V4C2As3P (Pm)

V4C2As3P was built from V2CAs2 (R-3m; itself a constructed crystal) by replacing 25% of the As by P in an ordered pattern.

The geometry is from rVV10 (our DFT code, 420 eV cutoff) under symmetry constraints. Values from r2SCAN+D3(BJ) (our DFT code) and BEEF-vdW (VASP) follow a separate relaxation.

Computing times, on virtual CPUs of a shared AMD EPYC server
Method | k-points | One run
rVV10 (our DFT code) | 11×6×4 | 84 s on 1 CPU
BEEF-vdW (VASP) | 11×6×4 | not given
r2SCAN+D3(BJ) (our DFT code) | 11×6×4 | 71 s on 1 CPU
PBEsol+DMFT (w2dynamics) | 12×8×4 | not given
One run is the wall time to compute the 10-atom cell from scratch, at fixed geometry with those k-points, plus any analysis of its bands, orbitals and charges, which differs between methods. DMFT's k-points and times are for primitive cells, which can have fewer atoms, and one run covers its bands and all the iterations of its loop.

The formation energy's elemental references include diamond-cubic C and orthorhombic P. BEEF-vdW is a GGA with nonlocal correlation for dispersion forces, fitted with surface chemistry in mind. The density of states is a broadened average over interpolated bands, and can be 20% or more from the value at the Fermi level itself. The geometry comes from the rVV10 functional, which tends to make lattice constants too large, by up to about 3%.

{"space_group": "Pm (No. 6)", "abc_angstrom": [5.186, 3.007, 9.785], "angles": [90, 100.1, 90], "sites": [["C", "1a", 0.0018, 0, 0.0015], ["C", "1b", 0.4998, 0.5, 0.0016], ["V", "1b", 0.1301, 0.5, 0.8879], ["V", "1a", 0.6289, 0, 0.8869], ["V", "1b", 0.8684, 0.5, 0.1166], ["V", "1a", 0.3761, 0, 0.1176], ["P", "1a", 0.7739, 0, 0.3031], ["As", "1b", 0.2649, 0.5, 0.323], ["As", "1a", 0.2275, 0, 0.6815], ["As", "1b", 0.7285, 0.5, 0.6802]]}

At 0 K, rVV10 finds no imaginary vibration at the zone centre.

Formation energy (eV/atom): rVV10 gives −0.326, r2SCAN+D3(BJ) gives −0.427, BEEF-vdW gives −0.372
Volume per atom (Å³): rVV10 gives 15.02, r2SCAN+D3(BJ) gives 14.27, BEEF-vdW gives 15.08
Bulk modulus (GPa): rVV10 gives 65, r2SCAN+D3(BJ) gives 72
Density of states within 0.4 eV of E_F (states/eV per atom): rVV10 gives 0.64, r2SCAN+D3(BJ) gives 0.57, BEEF-vdW gives 0.62

It has no band gap in rVV10, and the states at the Fermi level are mainly V d. Dynamical mean-field theory (PBEsol+DMFT in w2dynamics; U = 4.9 eV and J = 0.64 eV on V d; a static U of 2 eV on As p and 2 eV on P p) describes the paramagnet at 600 K. Such results depend on U and J, and some true Mott insulators stay metals. The paramagnet is a Fermi liquid. It has a mass enhancement of 1.2 and no large unscreened d moment.